Relaxed point defects in Ga3AsS3 (Cm)

Each is one defect in a periodic cell, named by the atoms that it adds and removes. Nearby atoms may have rearranged, and its site needn't be the most stable one. Unless it was free, the lattice is the bulk crystal's, which may come from another functional.

One interstitial As atom (As9Ga24S24, charge -3), relaxed in r2SCAN+rVV10:
57
Lattice="-7.4542 7.5719 0.0849 7.4542 7.5719 -0.0849 -7.3195 0 -10.5576" pbc="T T T"
Ga -11.191 7.514 -10.468
Ga -7.448 11.293 -10.425
As -5.87 7.642 -9.62
As -9.427 3.74 -9.5
As -13.319 7.439 -9.382
S -9.199 7.475 -9.276
S -1.793 7.529 -9.32
As -9.546 11.291 -9.3
S -5.441 3.796 -9.177
S -5.503 11.373 -9.143
Ga -5.581 1.774 -8.057
Ga -5.556 5.833 -8.083
Ga -1.759 9.492 -8.051
Ga -9.243 5.552 -7.958
Ga -1.836 5.608 -7.951
Ga -5.451 9.351 -7.998
Ga -9.32 9.372 -7.889
Ga -5.485 13.304 -7.844
S -3.777 1.382 -6.794
S -3.744 6.1 -6.73
S -7.357 5.655 -6.587
S -7.327 9.389 -6.571
S -3.597 9.445 -6.62
S 0.093 9.466 -6.649
S 0.041 5.664 -6.548
S -3.553 13.208 -6.524
Ga -7.396 7.527 -5.184
Ga 0.067 7.595 -5.216
Ga -3.703 11.294 -5.206
As -2.586 2.78 -5.041
Ga -4.032 4.709 -4.909
As -2.012 7.739 -4.15
As -5.833 11.283 -4.163
As -6.114 3.773 -4.093
S 2.061 7.464 -4.11
As -9.413 7.526 -3.939
S -1.827 11.281 -3.9
S -5.544 7.48 -3.786
Ga 2.969 9.634 -3.583
S -1.252 3.765 -3.266
Ga -2.645 5.637 -3.199
Ga 1.89 5.568 -2.704
Ga -5.447 9.502 -2.611
Ga -1.789 13.194 -2.626
Ga -5.764 5.481 -2.46
Ga -1.653 9.366 -2.503
Ga -1.502 1.669 -2.37
S 3.908 9.436 -1.391
S 3.773 5.577 -1.344
S 0.193 9.608 -1.304
S -3.829 5.603 -1.186
S 0.204 5.791 -1.23
S -3.616 9.444 -1.19
S -0.101 13.296 -1.081
S 0.363 1.798 -1.038
Ga 3.597 7.535 -0.101
Ga 0.043 3.896 -0.033

One interstitial As atom (As9Ga24S24, charge +2, atomic moments summing to 0.6 μB), loosely relaxed in r2SCAN+rVV10:
57
Lattice="-7.4542 7.5719 0.0849 7.4542 7.5719 -0.0849 -7.3195 0 -10.5576" pbc="T T T"
Ga -7.404 3.707 -10.503
Ga -11.243 7.543 -10.485
Ga -7.379 11.518 -10.513
As -7.755 8.109 -10.439
As -9.525 11.332 -9.48
As -9.535 3.744 -9.433
As -5.629 7.637 -9.359
As -13.327 7.595 -9.338
S -1.833 7.571 -9.313
S -5.469 3.771 -9.24
S -5.453 11.42 -9.24
S -9.519 7.483 -8.815
Ga -1.797 5.611 -8.056
Ga -1.789 9.498 -7.996
Ga -5.508 1.834 -7.905
Ga -5.567 5.643 -7.938
Ga -5.519 9.564 -7.897
Ga -5.515 13.351 -7.911
Ga -9.27 5.406 -7.756
Ga -9.247 9.626 -7.827
S 0.05 5.637 -6.628
S -3.652 5.812 -6.643
S -3.652 9.417 -6.563
S 0.071 9.491 -6.592
S -3.649 1.968 -6.516
S -7.351 5.65 -6.492
S -7.35 9.521 -6.504
S -3.668 13.234 -6.483
Ga -3.733 3.923 -5.27
Ga -0.03 7.553 -5.305
Ga -7.44 7.593 -5.178
Ga -3.79 11.314 -5.208
As -5.848 3.843 -4.22
As -9.586 7.604 -4.156
As -2.128 7.564 -4.183
As -5.902 11.289 -4.143
S -1.819 3.844 -3.961
S 1.922 7.515 -4.045
S -1.842 11.383 -3.968
S -5.515 7.573 -3.902
Ga 2.12 9.543 -2.953
Ga 1.926 5.561 -2.777
Ga -1.76 1.852 -2.737
Ga -1.839 5.761 -2.654
Ga -1.843 9.427 -2.743
Ga -1.807 13.362 -2.716
Ga -5.554 5.619 -2.633
Ga -5.533 9.512 -2.599
S 0.209 9.784 -1.561
S 3.772 5.642 -1.367
S 3.818 9.547 -1.389
S 0.047 1.822 -1.282
S 0.087 5.592 -1.318
S 0.044 13.404 -1.296
S -3.69 5.64 -1.217
S -3.632 9.467 -1.21
Ga 3.689 7.6 -0.198

One interstitial As atom (As9Ga24S24, charge -2, atomic moments summing to 0.6 μB), relaxed in r2SCAN+rVV10:
57
Lattice="-7.4542 7.5719 0.0849 7.4542 7.5719 -0.0849 -7.3195 0 -10.5576" pbc="T T T"
Ga -11.184 7.511 -10.457
Ga -7.446 11.294 -10.454
As -5.884 7.636 -9.622
As -9.428 3.747 -9.503
As -13.307 7.433 -9.362
S -9.192 7.464 -9.285
S -1.792 7.529 -9.326
As -9.549 11.293 -9.331
S -5.444 3.791 -9.167
S -5.502 11.373 -9.161
Ga -5.575 5.831 -8.082
Ga -1.759 9.493 -8.059
Ga -5.574 1.775 -8.032
Ga -9.242 5.553 -7.952
Ga -1.808 5.601 -7.978
Ga -5.459 9.355 -8.012
Ga -9.304 9.377 -7.92
Ga -5.477 13.288 -7.838
S -3.743 1.409 -6.781
S -3.73 6.092 -6.75
S -7.36 5.655 -6.576
S -7.337 9.403 -6.583
S -3.601 9.439 -6.633
S 0.084 9.461 -6.635
S 0.044 5.64 -6.548
S -3.549 13.216 -6.514
Ga -7.401 7.543 -5.207
Ga 0.039 7.573 -5.238
Ga -3.692 11.289 -5.231
As -2.592 2.765 -4.976
Ga -4.005 4.723 -4.95
As -2.072 7.706 -4.173
As -5.817 11.291 -4.17
As -6.075 3.84 -4.096
S 2.024 7.489 -4.101
As -9.424 7.562 -3.957
S -1.812 11.257 -3.916
S -5.542 7.505 -3.811
Ga 2.917 9.639 -3.522
S -1.25 3.725 -3.2
Ga -2.491 5.617 -3.076
Ga 1.876 5.578 -2.71
Ga -1.826 13.184 -2.658
Ga -5.438 9.52 -2.609
Ga -5.795 5.559 -2.472
Ga -1.67 9.342 -2.501
Ga -1.499 1.612 -2.299
S 3.761 5.575 -1.359
S 3.901 9.424 -1.365
S 0.203 9.615 -1.348
S -3.859 5.595 -1.206
S 0.189 5.798 -1.23
S -3.612 9.435 -1.184
S -0.123 13.317 -1.114
S 0.387 1.792 -1.025
Ga 3.588 7.517 -0.086
Ga 0.045 3.896 -0.026

One interstitial Ga atom (As8Ga25S24, charge +3), relaxed in r2SCAN+rVV10:
57
Lattice="-7.4542 7.5719 0.0849 7.4542 7.5719 -0.0849 -7.3195 0 -10.5576" pbc="T T T"
Ga -3.629 7.47 -10.497
Ga -11.086 7.642 -10.404
As -5.776 7.529 -9.502
As -9.477 11.336 -9.464
As -13.233 7.569 -9.411
S -1.669 7.528 -9.296
As -9.094 3.771 -9.178
S -5.403 3.77 -9.214
S -9.123 7.577 -9.208
S -5.468 11.344 -9.246
Ga -5.444 1.808 -7.956
Ga -1.7 5.558 -8.009
Ga -5.435 5.731 -7.949
Ga -5.431 9.265 -7.923
Ga -1.719 9.344 -7.9
Ga -9.154 9.549 -7.92
Ga -5.424 13.42 -7.903
Ga -9.177 5.765 -7.813
S -3.562 1.846 -6.594
S 0.173 5.608 -6.623
S -3.55 5.705 -6.584
S -3.582 9.415 -6.556
S 0.159 9.459 -6.588
S -7.298 5.668 -6.51
S -7.273 9.517 -6.538
S -3.57 13.277 -6.534
Ga -3.682 3.773 -5.3
Ga 0.037 7.523 -5.286
Ga -7.415 7.603 -5.205
Ga -3.684 11.339 -5.215
As -5.825 3.765 -4.252
As -2.108 7.523 -4.223
As -5.819 11.33 -4.168
As -9.558 7.574 -4.138
S -1.754 3.765 -3.991
S 1.974 7.548 -4.012
S -1.757 11.331 -3.957
S -5.483 7.558 -3.926
Ga -1.675 1.826 -2.759
Ga 1.972 5.59 -2.755
Ga -1.683 5.703 -2.753
Ga 1.829 9.523 -2.828
Ga -5.636 5.584 -2.744
Ga -1.793 9.356 -2.72
Ga -5.473 9.514 -2.654
Ga -1.791 13.309 -2.72
S 3.822 5.656 -1.355
S 3.793 9.441 -1.388
S 0.113 1.831 -1.295
S -3.679 5.671 -1.301
S 0.116 5.723 -1.297
S 0.073 9.393 -1.321
S -3.618 9.459 -1.253
S 0.074 13.297 -1.312
Ga 0.135 3.779 -0.091
Ga -0.113 11.343 -0.098
Ga 3.736 11.342 -0.046

One interstitial Ga atom (As8Ga25S24, charge +1), relaxed in r2SCAN+rVV10:
57
Lattice="-7.4542 7.5719 0.0849 7.4542 7.5719 -0.0849 -7.3195 0 -10.5576" pbc="T T T"
Ga -7.486 3.785 -10.532
Ga -11.111 7.41 -10.451
Ga -3.652 7.734 -10.548
As -5.789 7.565 -9.507
As -9.561 11.364 -9.488
As -9.586 3.786 -9.392
As -13.248 7.558 -9.406
S -1.733 7.613 -9.279
S -5.556 11.353 -9.301
S -9.189 7.528 -9.188
S -5.744 3.769 -8.897
Ga -1.815 5.648 -8.055
Ga -5.529 9.418 -8.009
Ga -9.272 9.501 -7.974
Ga -1.778 9.545 -7.962
Ga -5.526 13.284 -7.996
Ga -5.513 1.701 -7.85
Ga -9.227 5.595 -7.873
Ga -5.507 5.852 -7.867
S 0.063 5.578 -6.678
S -3.6 1.862 -6.569
S -3.597 5.719 -6.569
S -3.674 9.436 -6.59
S 0.077 9.417 -6.559
S -7.384 9.578 -6.604
S -3.664 13.275 -6.579
S -7.368 5.738 -6.481
Ga -3.726 3.791 -5.256
Ga -0.043 7.47 -5.32
Ga -3.752 11.353 -5.269
Ga -7.486 7.69 -5.24
As -2.155 7.504 -4.254
As -5.866 3.788 -4.218
As -9.605 7.628 -4.186
As -5.853 11.356 -4.154
S -1.802 3.788 -3.974
S 1.877 7.558 -4.025
S -1.828 11.352 -3.972
S -5.579 7.608 -3.931
Ga -1.697 9.333 -2.818
Ga 1.919 9.545 -2.781
Ga -1.689 13.381 -2.826
Ga -1.845 1.836 -2.697
Ga -5.537 5.615 -2.708
Ga 1.875 5.617 -2.733
Ga -1.845 5.733 -2.679
Ga -5.574 9.549 -2.623
S 3.89 5.986 -1.514
S -3.563 9.176 -1.396
S 3.763 9.607 -1.353
S 0.015 1.866 -1.279
S -3.708 5.549 -1.271
S 0.026 5.709 -1.276
S 0.065 9.429 -1.337
S 0.073 13.302 -1.335
Ga 2.942 3.806 -0.533
Ga -0.128 11.365 -0.087

One interstitial Ga atom (As8Ga25S24, charge +2, atomic moments summing to 0.6 μB), loosely relaxed in r2SCAN+rVV10:
57
Lattice="-7.4542 7.5719 0.0849 7.4542 7.5719 -0.0849 -7.3195 0 -10.5576" pbc="T T T"
Ga -3.677 7.718 -10.534
Ga -11.139 7.436 -10.438
As -5.819 7.575 -9.515
As -9.587 3.78 -9.436
As -13.28 7.551 -9.416
As -9.39 11.362 -9.365
S -1.739 7.607 -9.296
S -5.524 11.357 -9.274
S -9.194 7.537 -9.211
S -5.669 3.777 -9.05
Ga -1.81 5.714 -7.994
Ga -5.526 9.408 -7.998
Ga -1.782 9.557 -7.989
Ga -5.528 13.299 -7.979
Ga -5.528 1.71 -7.891
Ga -9.239 5.583 -7.91
Ga -5.521 5.857 -7.891
Ga -9.264 9.435 -7.912
S -3.634 1.865 -6.58
S 0.06 5.623 -6.645
S -3.626 5.724 -6.571
S -3.662 9.435 -6.6
S -7.38 9.533 -6.571
S 0.079 9.471 -6.589
S -3.653 13.288 -6.591
S -7.379 5.683 -6.517
Ga -3.737 3.791 -5.252
Ga -0.046 7.535 -5.311
Ga -3.765 11.359 -5.295
Ga -7.494 7.621 -5.237
As -5.879 3.783 -4.208
As -2.17 7.538 -4.243
As -9.62 7.598 -4.177
As -5.874 11.35 -4.184
S -1.814 3.79 -3.976
S -5.571 7.574 -3.952
S 1.881 7.565 -4.031
S -1.84 11.354 -3.988
Ga 1.821 5.618 -2.78
Ga -1.735 9.372 -2.8
Ga 1.905 9.538 -2.774
Ga -1.722 13.349 -2.809
Ga -1.852 1.829 -2.717
Ga -5.551 5.607 -2.695
Ga -1.85 5.742 -2.695
Ga -5.629 9.515 -2.691
S 3.808 5.884 -1.479
S -3.653 9.287 -1.364
S 3.757 9.566 -1.361
S 0.014 1.86 -1.304
S -3.711 5.594 -1.275
S 0.025 5.713 -1.292
S 0.042 9.423 -1.328
S 0.052 13.31 -1.326
Ga 3.358 3.806 -0.256
Ga -0.042 11.366 -0.105
Ga -0.186 3.783 -0.025

S in place of one Ga atom (As8Ga23S25, charge +3), loosely relaxed in r2SCAN+rVV10:
56
Lattice="-7.4542 7.5719 0.0849 7.4542 7.5719 -0.0849 -7.3195 0 -10.5576" pbc="T T T"
Ga -11.097 7.7 -10.468
Ga -7.526 11.388 -10.524
As -9.548 3.789 -9.459
As -5.744 7.48 -9.527
As -13.327 7.653 -9.416
S -1.729 7.485 -9.258
As -9.609 11.287 -9.3
S -5.51 11.461 -9.337
S -5.563 3.615 -9.2
S -9.208 7.603 -9.136
Ga -5.378 9.425 -8.13
Ga -1.805 9.487 -8.102
S -5.628 1.887 -7.994
Ga -9.212 5.611 -7.944
Ga -1.76 5.562 -7.934
Ga -5.411 5.748 -7.872
Ga -5.489 13.332 -7.927
Ga -9.118 9.479 -7.741
S 0.141 9.447 -6.723
S 0.14 5.632 -6.584
S -3.599 9.418 -6.641
S -7.12 9.558 -6.604
S -3.598 13.282 -6.574
S -3.591 5.509 -6.482
S -7.325 5.649 -6.534
S -3.095 1.422 -5.943
Ga -7.2 7.639 -5.393
Ga -3.77 11.331 -5.314
Ga 0.092 7.503 -5.234
Ga -3.635 3.624 -5.068
As -2.091 7.671 -4.245
As -9.295 7.873 -4.191
As -5.877 11.321 -4.192
As -5.828 3.701 -4.146
S -1.795 11.387 -4.083
S -5.497 7.536 -3.881
S 1.996 7.542 -3.94
S -1.74 3.959 -3.829
Ga -1.965 13.28 -2.829
Ga 1.87 5.549 -2.737
Ga -5.518 9.538 -2.665
Ga -1.808 9.474 -2.692
Ga 1.879 9.506 -2.658
Ga -1.813 2.058 -2.596
Ga -5.587 5.559 -2.635
Ga -1.854 5.924 -2.597
S 3.789 5.617 -1.399
S -0.082 13.322 -1.394
S 0.056 1.833 -1.3
S 0.066 5.74 -1.254
S 0.007 9.45 -1.251
S 3.791 9.472 -1.309
S -3.665 9.577 -1.258
S -3.729 5.75 -1.199
Ga -0.17 3.775 -0.071
Ga 3.708 7.515 -0.044

S in place of one Ga atom (As8Ga23S25, charge +1), relaxed in r2SCAN+rVV10:
56
Lattice="-7.4542 7.5719 0.0849 7.4542 7.5719 -0.0849 -7.3195 0 -10.5576" pbc="T T T"
Ga -3.588 7.581 -10.574
Ga -11.088 7.65 -10.485
Ga -7.424 11.39 -10.525
S -5.347 3.832 -9.521
As -5.728 7.62 -9.525
As -9.488 3.652 -9.377
As -9.507 11.266 -9.364
As -13.204 7.902 -9.309
S -9.186 7.549 -9.165
S -1.704 7.505 -9.233
S -5.483 11.53 -9.248
S -5.262 2.234 -8.139
Ga -1.742 5.546 -7.987
Ga -9.201 5.555 -7.963
Ga -5.422 5.78 -8.007
Ga -5.417 9.497 -8.038
Ga -1.702 9.435 -7.887
Ga -5.5 13.475 -7.895
Ga -9.143 9.472 -7.811
S -3.609 5.549 -6.575
S -7.292 5.606 -6.597
S 0.12 5.617 -6.587
S -3.652 9.426 -6.575
S -3.577 13.276 -6.578
S -7.204 9.505 -6.549
S -0.029 9.408 -6.399
S -3.274 1.541 -6.213
Ga -7.324 7.56 -5.347
Ga -3.758 11.346 -5.276
Ga -3.682 3.639 -5.2
Ga -0.06 7.503 -5.231
As -5.835 3.715 -4.163
As -9.448 7.711 -4.206
As -5.866 11.332 -4.156
As -2.183 7.555 -4.145
S -1.809 11.398 -4.002
S -1.789 3.895 -3.895
S -5.531 7.501 -3.902
S 1.898 7.497 -3.938
Ga -1.808 1.943 -2.709
Ga 1.863 5.552 -2.685
Ga -1.808 9.431 -2.713
Ga -5.527 9.497 -2.68
Ga 1.89 9.483 -2.713
Ga -1.916 13.307 -2.728
Ga -5.572 5.54 -2.623
Ga -1.893 5.804 -2.559
S 3.805 9.478 -1.366
S 0.039 1.812 -1.346
S 3.782 5.645 -1.333
S -3.664 9.53 -1.278
S 0.03 9.464 -1.284
S -0.004 13.32 -1.313
S 0.026 5.694 -1.232
S -3.759 5.67 -1.141
Ga -0.138 3.718 -0.027

As in place of one Ga atom (As9Ga23S24, charge +2), relaxed in r2SCAN+rVV10:
56
Lattice="-7.4542 7.5719 0.0849 7.4542 7.5719 -0.0849 -7.3195 0 -10.5576" pbc="T T T"
Ga -3.625 7.573 -10.562
Ga -7.384 3.794 -10.53
As -11.078 7.567 -10.495
Ga -7.383 11.36 -10.531
As -9.509 3.762 -9.456
As -5.741 7.567 -9.458
As -9.505 11.379 -9.451
As -13.222 7.57 -9.4
S -1.679 7.57 -9.252
S -5.448 3.801 -9.248
S -9.161 7.573 -9.239
S -5.45 11.344 -9.246
Ga -5.448 1.897 -7.955
Ga -1.743 5.609 -7.992
Ga -5.458 9.392 -7.951
Ga -1.74 9.536 -7.994
Ga -9.196 5.534 -7.906
Ga -5.458 5.751 -7.945
Ga -9.187 9.61 -7.9
Ga -5.454 13.247 -7.942
S -3.594 1.855 -6.577
S -3.588 5.703 -6.552
S 0.147 5.666 -6.622
S -3.59 9.45 -6.562
S 0.163 9.498 -6.624
S -3.588 13.301 -6.569
S -7.335 5.664 -6.536
S -7.322 9.494 -6.525
Ga 0.022 7.581 -5.293
Ga -3.718 3.788 -5.248
Ga -7.465 7.576 -5.204
Ga -3.714 11.358 -5.247
As -2.127 7.57 -4.219
As -5.829 3.77 -4.131
As -9.582 7.564 -4.12
As -5.827 11.355 -4.134
S 1.929 7.57 -3.983
S -1.814 3.772 -3.921
S -5.527 7.569 -3.907
S -1.815 11.353 -3.908
Ga -1.829 1.801 -2.673
Ga -5.641 5.631 -2.655
Ga 1.917 5.623 -2.71
Ga -1.732 5.752 -2.721
Ga -1.726 9.373 -2.705
Ga 1.926 9.513 -2.7
Ga -1.832 13.332 -2.668
Ga -5.624 9.512 -2.644
S 0.035 1.858 -1.27
S 3.78 5.65 -1.321
S 0.068 5.725 -1.271
S 0.073 9.427 -1.267
S 3.795 9.498 -1.314
S 0.037 13.301 -1.265
S -3.701 5.702 -1.229
S -3.673 9.442 -1.197

Ga in place of one S atom (As8Ga25S23, charge +1), loosely relaxed in r2SCAN+rVV10:
56
Lattice="-7.4542 7.5719 0.0849 7.4542 7.5719 -0.0849 -7.3195 0 -10.5576" pbc="T T T"
Ga -8.039 7.588 -10.474
Ga -7.482 3.828 -10.43
Ga -7.479 11.316 -10.429
As -12.799 7.58 -9.482
As -9.535 4.127 -9.271
As -5.79 7.577 -9.324
As -9.529 10.986 -9.276
S -5.497 3.82 -9.223
S -1.843 7.567 -9.213
S -5.493 11.323 -9.228
Ga -5.432 1.813 -7.985
Ga -1.804 5.461 -8.014
Ga -1.794 9.671 -7.993
Ga -5.427 13.333 -8.001
Ga -5.58 5.661 -7.841
Ga -9.206 6.201 -7.768
Ga -9.195 8.907 -7.773
Ga -5.58 9.489 -7.835
S 0.134 5.672 -6.71
S 0.143 9.474 -6.68
S -3.647 5.686 -6.561
S -3.658 9.47 -6.559
S -3.693 1.827 -6.49
S -3.699 13.333 -6.486
S -7.352 5.653 -6.382
S -7.341 9.488 -6.367
Ga 0.024 7.562 -5.356
Ga -3.772 3.757 -5.246
Ga -3.78 11.401 -5.241
Ga -7.365 7.567 -5.067
As -2.112 7.56 -4.294
As -5.889 3.78 -4.119
As -5.897 11.343 -4.119
S -1.829 3.743 -3.977
As -9.536 7.567 -4.046
S 1.944 7.559 -4.002
S -1.828 11.404 -3.984
S -5.508 7.55 -3.738
Ga 1.965 5.615 -2.753
Ga -1.902 5.716 -2.795
Ga -1.902 9.425 -2.821
Ga 1.969 9.504 -2.761
Ga -1.834 1.832 -2.624
Ga -5.591 9.549 -2.555
Ga -1.834 13.313 -2.616
Ga -5.593 5.564 -2.535
S 0.016 5.699 -1.357
S 0.008 9.453 -1.367
S -3.645 5.602 -1.291
S 3.75 5.629 -1.258
S 3.753 9.53 -1.261
S -3.638 9.568 -1.311
S -0.005 1.917 -1.189
S -0.006 13.237 -1.173
Ga -3.314 7.592 -0.056
Ga 3.636 7.581 -0.041

Ga in place of one S atom (As8Ga25S23, charge +3), relaxed in r2SCAN+rVV10:
56
Lattice="-7.4542 7.5719 0.0849 7.4542 7.5719 -0.0849 -7.3195 0 -10.5576" pbc="T T T"
Ga -7.431 3.747 -10.474
Ga -10.642 7.567 -10.51
Ga -7.43 11.387 -10.462
Ga -7.969 7.561 -10.429
As -12.834 7.568 -9.451
As -9.591 3.785 -9.44
As -9.587 11.315 -9.422
As -5.72 7.573 -9.305
S -1.8 7.566 -9.303
S -5.484 3.776 -9.239
S -5.483 11.359 -9.232
Ga -5.436 1.802 -7.979
Ga -1.798 5.637 -8.003
Ga -1.781 9.498 -7.994
Ga -5.447 13.336 -7.975
Ga -5.521 5.631 -7.891
Ga -5.518 9.509 -7.881
Ga -9.214 5.195 -7.6
Ga -9.193 9.97 -7.542
S 0.12 5.673 -6.68
S 0.141 9.475 -6.669
S -3.651 5.722 -6.554
S -3.645 9.438 -6.554
S -3.627 1.883 -6.473
S -7.344 5.678 -6.455
S -3.623 13.279 -6.489
S -7.312 9.48 -6.413
Ga 0.002 7.571 -5.322
Ga -3.806 3.822 -5.171
Ga -3.792 11.34 -5.176
Ga -7.487 7.568 -5.052
As -2.131 7.566 -4.275
As -5.948 3.802 -4.117
As -9.63 7.555 -4.056
As -5.91 11.344 -4.097
S -1.828 3.762 -3.978
S 1.921 7.57 -4.001
S -1.826 11.381 -3.963
S -5.539 7.56 -3.843
Ga 1.962 5.627 -2.753
Ga -1.914 5.729 -2.779
Ga -1.918 9.407 -2.781
Ga 1.93 9.517 -2.756
Ga -1.827 1.826 -2.66
Ga -5.579 5.606 -2.572
Ga -5.562 9.519 -2.574
Ga -1.822 13.312 -2.628
S -3.652 5.632 -1.27
S 3.75 5.625 -1.286
S -0.004 5.68 -1.325
S -3.645 9.508 -1.261
S -0.015 9.455 -1.324
S 3.751 9.535 -1.311
S 0.017 1.866 -1.24
S 0.028 13.283 -1.207
Ga 3.638 7.587 -0.108

Ga in place of one S atom (As8Ga25S23, charge -1), loosely relaxed in r2SCAN+rVV10:
56
Lattice="-7.4542 7.5719 0.0849 7.4542 7.5719 -0.0849 -7.3195 0 -10.5576" pbc="T T T"
Ga -3.785 7.569 -10.561
Ga -7.421 3.755 -10.506
Ga -7.421 11.402 -10.523
As -12.918 7.573 -9.483
As -9.505 3.724 -9.385
As -9.505 11.394 -9.403
Ga -8.748 7.557 -9.267
As -5.924 7.569 -9.327
S -1.835 7.561 -9.281
S -5.478 3.814 -9.214
S -5.479 11.336 -9.227
Ga -5.393 1.805 -8.009
Ga -1.745 5.617 -8.018
Ga -9.06 9.528 -7.952
Ga -1.742 9.5 -8.005
Ga -5.382 13.342 -8.015
Ga -9.054 5.591 -7.946
Ga -5.513 9.448 -7.862
Ga -5.514 5.702 -7.846
S 0.172 5.699 -6.692
S 0.174 9.446 -6.673
S -3.552 1.901 -6.609
S -3.6 9.443 -6.556
S -3.545 13.256 -6.603
S -3.585 5.711 -6.549
S -7.275 5.56 -6.362
S -7.26 9.594 -6.369
Ga -3.728 3.759 -5.263
Ga 0.033 7.566 -5.315
Ga -3.744 11.397 -5.263
Ga -7.45 7.579 -5.216
As -5.85 3.733 -4.175
As -2.083 7.562 -4.217
As -5.881 11.389 -4.18
As -9.586 7.576 -4.118
S 1.918 7.56 -3.966
S -1.82 11.395 -3.962
S -1.814 3.75 -3.944
S -5.545 7.57 -3.911
Ga -1.839 1.802 -2.655
Ga -5.575 5.592 -2.685
Ga 1.884 5.59 -2.709
Ga -1.847 5.72 -2.7
Ga -1.839 9.425 -2.728
Ga -5.572 9.548 -2.682
Ga 1.91 9.531 -2.716
Ga -1.84 13.343 -2.664
S -3.694 9.56 -1.353
S 0.048 1.857 -1.296
S -3.714 5.61 -1.341
S 0.022 5.683 -1.277
S 3.737 5.669 -1.304
S 0.024 9.488 -1.312
S 3.742 9.482 -1.287
S 0.051 13.308 -1.299
Ga -3.405 7.59 -0.08

Ga in place of one S atom (As8Ga25S23, charge +2, atomic moments summing to 0.6 μB), loosely relaxed in r2SCAN+rVV10:
56
Lattice="-7.4542 7.5719 0.0849 7.4542 7.5719 -0.0849 -7.3195 0 -10.5576" pbc="T T T"
Ga -7.425 3.79 -10.487
Ga -7.439 11.447 -10.472
Ga -8.146 7.722 -10.152
As -12.884 7.552 -9.451
As -9.574 3.813 -9.426
As -9.563 11.344 -9.426
As -5.754 7.59 -9.304
S -1.802 7.555 -9.269
S -5.491 3.793 -9.228
S -5.486 11.351 -9.217
Ga -5.425 1.797 -7.984
Ga -1.771 5.578 -7.976
Ga -9.114 9.457 -7.957
Ga -1.778 9.503 -7.997
Ga -5.45 13.324 -7.97
Ga -5.499 5.655 -7.887
Ga -5.533 9.501 -7.836
Ga -9.195 5.222 -7.581
S 0.146 9.481 -6.675
S -3.583 1.853 -6.602
S 0.14 5.679 -6.645
S -3.635 5.691 -6.534
S -3.629 9.461 -6.543
S -3.622 13.285 -6.48
S -7.326 5.713 -6.437
S -7.327 9.59 -6.41
Ga 0.006 7.587 -5.312
Ga -3.748 3.73 -5.243
Ga -3.773 11.347 -5.157
Ga -7.472 7.673 -5.103
As -5.901 3.752 -4.158
As -2.122 7.574 -4.247
As -9.614 7.59 -4.074
As -5.9 11.345 -4.091
S -1.814 3.757 -3.961
S 1.917 7.57 -3.978
S -5.541 7.581 -3.862
S -1.815 11.388 -3.935
Ga -1.878 5.727 -2.754
Ga 1.912 5.623 -2.713
Ga -1.892 9.411 -2.74
Ga 1.91 9.51 -2.722
Ga -1.84 1.838 -2.644
Ga -5.585 5.596 -2.645
Ga -5.574 9.519 -2.566
Ga -1.835 13.345 -2.64
S -3.681 5.583 -1.321
S 3.745 5.645 -1.286
S -0.005 5.733 -1.275
S -3.658 9.514 -1.26
S -0.023 9.464 -1.254
S 3.74 9.526 -1.282
S 0.045 13.312 -1.263
S 0.007 1.878 -1.226
Ga 3.631 7.582 -0.067
Ga -3.415 7.52 -0.02

Ga in place of one As atom (As7Ga25S24, charge -2), loosely relaxed in r2SCAN+rVV10:
56
Lattice="-7.4542 7.5719 0.0849 7.4542 7.5719 -0.0849 -7.3195 0 -10.5576" pbc="T T T"
Ga -3.689 7.57 -10.58
Ga -7.311 3.826 -10.462
Ga -7.313 11.334 -10.461
Ga -11.383 7.595 -10.265
Ga -13.832 7.561 -9.821
As -5.783 7.563 -9.457
As -9.452 3.787 -9.41
As -9.452 11.348 -9.407
S -5.434 3.766 -9.177
S -1.821 7.567 -9.213
S -5.437 11.376 -9.173
S -9.212 7.569 -9.148
Ga -5.461 1.471 -8.131
Ga -5.448 13.673 -8.115
Ga -5.437 5.721 -7.974
Ga -5.452 9.419 -7.986
Ga -9.183 5.629 -7.891
Ga -1.701 5.582 -7.947
Ga -9.187 9.508 -7.882
Ga -1.705 9.556 -7.945
S -3.561 1.872 -6.563
S -3.576 5.706 -6.551
S 0.138 5.671 -6.581
S -3.595 9.439 -6.566
S 0.144 9.486 -6.582
S -7.287 5.664 -6.519
S -7.287 9.488 -6.512
S -3.528 13.276 -6.542
Ga -3.688 3.756 -5.276
Ga -0.034 7.579 -5.307
Ga -3.687 11.382 -5.286
Ga -7.431 7.574 -5.21
As -5.799 3.784 -4.159
As -2.105 7.566 -4.154
As -5.798 11.353 -4.168
As -9.553 7.569 -4.105
S 1.904 7.573 -3.975
S -1.772 11.343 -3.959
S -1.781 3.788 -3.939
S -5.532 7.571 -3.877
Ga -1.792 1.831 -2.689
Ga 1.924 5.604 -2.73
Ga -1.816 9.401 -2.658
Ga 1.927 9.539 -2.719
Ga -1.794 13.296 -2.699
Ga -5.444 5.59 -2.633
Ga -1.817 5.74 -2.645
Ga -5.439 9.555 -2.632
S 0.095 1.94 -1.324
S 0.089 5.71 -1.287
S 3.8 5.657 -1.341
S 0.079 9.45 -1.29
S 3.809 9.489 -1.327
S 0.092 13.227 -1.317
S -3.637 5.663 -1.237
S -3.621 9.52 -1.238
